Relaxed surfaces of HfSi6Te8 (R-3)

Miller indices refer to the conventional cell with roughly a = 9.4 Å, c = 17.6 Å. A slab's termination, or an adsorbate's site, needn't be the most stable one. Unless it was free, the lattice is the bulk crystal's, which may come from another functional.

A (0001) slab (2 Hf, 12 Si and 16 Te atoms), relaxed in r2SCAN+rVV10:
30
Lattice="9.4417 0 0 -4.7208 8.1767 0 0 0 24.1988" pbc="T T F"
Te 0.732 2.247 7.506
Te -3.141 6.419 7.506
Te 2.409 7.688 7.506
Te 4.721 2.726 7.97
Si -1.247 3.498 8.918
Si 2.315 5.348 8.918
Si -1.068 7.507 8.918
Hf 0 0 9.248
Si 5.648 0.639 9.327
Si 2.45 2.966 9.327
Si 6.064 4.572 9.327
Te 0 5.451 10.188
Te 2.351 0.469 10.829
Te 7.86 1.802 10.829
Te 3.951 5.906 10.829
Te 1.581 3.649 13.37
Te -2.351 4.983 13.37
Te 0.77 7.722 13.37
Te 0 0 14.011
Si 3.378 0.879 14.872
Si 6.992 2.486 14.872
Si 3.793 4.812 14.872
Hf 0 5.451 14.95
Si 7.127 0.103 15.28
Si 1.247 1.953 15.28
Si 5.789 6.12 15.28
Te 4.721 2.726 16.228
Te -0.732 3.204 16.693
Te 2.312 5.94 16.693
Te -1.58 7.209 16.693
